Relaxed point defects in ScZrN2 (R-3m)

Each is one defect in a periodic cell, named by the atoms that it adds and removes. Nearby atoms may have rearranged, and its site needn't be the most stable one. Unless it was free, the lattice is the bulk crystal's, which may come from another functional.

O in place of one N atom (N29OSc15Zr15), relaxed in r2SCAN:
60
Lattice="-4.8155 8.3406 0 8.0258 -0.9267 -5.2469 -8.0258 -0.9267 -5.2469" pbc="T T T"
N -1.598 -0.932 -9.176
N 1.597 -0.932 -9.173
N -3.21 1.855 -9.187
N -4.816 4.641 -9.175
Zr -3.217 0.001 -7.874
Zr -0.003 0.055 -7.902
Zr -4.814 2.776 -7.87
Zr -1.61 2.777 -7.863
Zr 1.605 2.789 -7.863
Zr -6.463 5.535 -7.9
Zr -3.164 5.53 -7.902
Zr 0.007 5.557 -7.863
N -4.816 0.927 -6.551
N -1.597 0.91 -6.552
N 1.598 0.912 -6.557
N 4.815 0.928 -6.556
N -6.414 3.721 -6.557
N -3.22 3.722 -6.553
N 0 3.706 -6.551
N 3.212 3.705 -6.554
N -8.011 6.484 -6.557
N -1.621 6.489 -6.557
N 1.604 6.488 -6.553
O -4.815 6.488 -6.543
Sc -4.817 -0.924 -5.254
Sc 4.818 -0.924 -5.254
Sc -6.42 1.85 -5.256
Sc -3.206 1.856 -5.253
Sc 4.811 4.628 -5.25
Sc -1.64 -0.907 -5.217
Sc 1.638 -0.907 -5.217
Sc 0.001 1.855 -5.248
Sc 3.21 1.856 -5.249
Sc -8.032 4.631 -5.235
Sc -4.815 4.595 -5.216
Sc -1.599 4.636 -5.243
Sc 1.609 4.631 -5.249
N 0.001 -0.007 -3.953
N -6.413 5.566 -3.955
N -3.217 5.564 -3.952
N -3.207 -0.004 -3.944
N 3.206 -0.004 -3.947
N -8.023 2.768 -3.939
N -4.815 2.785 -3.943
N -1.606 2.78 -3.936
N 1.604 2.78 -3.938
N -9.64 5.569 -3.939
N 0.01 5.567 -3.934
Zr -4.809 0.929 -2.631
Zr -1.599 0.93 -2.622
Zr 1.603 0.928 -2.622
Zr -3.207 3.71 -2.62
Zr 0 3.7 -2.621
Zr -4.818 6.485 -2.624
Zr -1.613 6.488 -2.616
N -0.001 1.854 -1.304
N -1.605 4.632 -1.308
N -3.21 7.414 -1.306
Sc 0.001 0 -0.002
Sc -1.612 2.779 -0.005
